Relaxed crystal structures

Zr6Co7Al16 (Fm-3m), relaxed in PBEsol:
{"group": "Fm-3m", "cell": {"a": 11.932}, "sites": [["Zr", "24e", 0.3058, 0, 0], ["Co", "4a", 0, 0, 0], ["Co", "24d", 0, 0.25, 0.25], ["Al", "32f", 0.1183, 0.1183, 0.1183], ["Al", "32f", 0.3351, 0.3351, 0.3351]]}

ErCoAl (Amm2), relaxed in r2SCAN:
{"group": "Amm2", "cell": {"a": 8.586, "b": 5.281, "c": 9.106}, "sites": [["Er", "4c", 0.1761, 0, 0], ["Er", "4c", 0.3072, 0, 0.3357], ["Co", "2a", 0, 0, 0.498], ["Co", "2b", 0.5, 0, 0.8351], ["Co", "4d", 0, 0.2341, 0.26], ["Al", "4c", 0.2421, 0, 0.6749], ["Al", "4e", 0.5, 0.246, 0.0813]]}

Er2CoAl3 (P63/mmc), relaxed in r2SCAN:
{"group": "P6_3/mmc", "cell": {"a": 5.429, "c": 8.592}, "sites": [["Er", "4f", "1/3", "2/3", 0.0582], ["Co", "2a", 0, 0, 0], ["Al", "6h", 0.8364, 0.6728, 0.25]]}
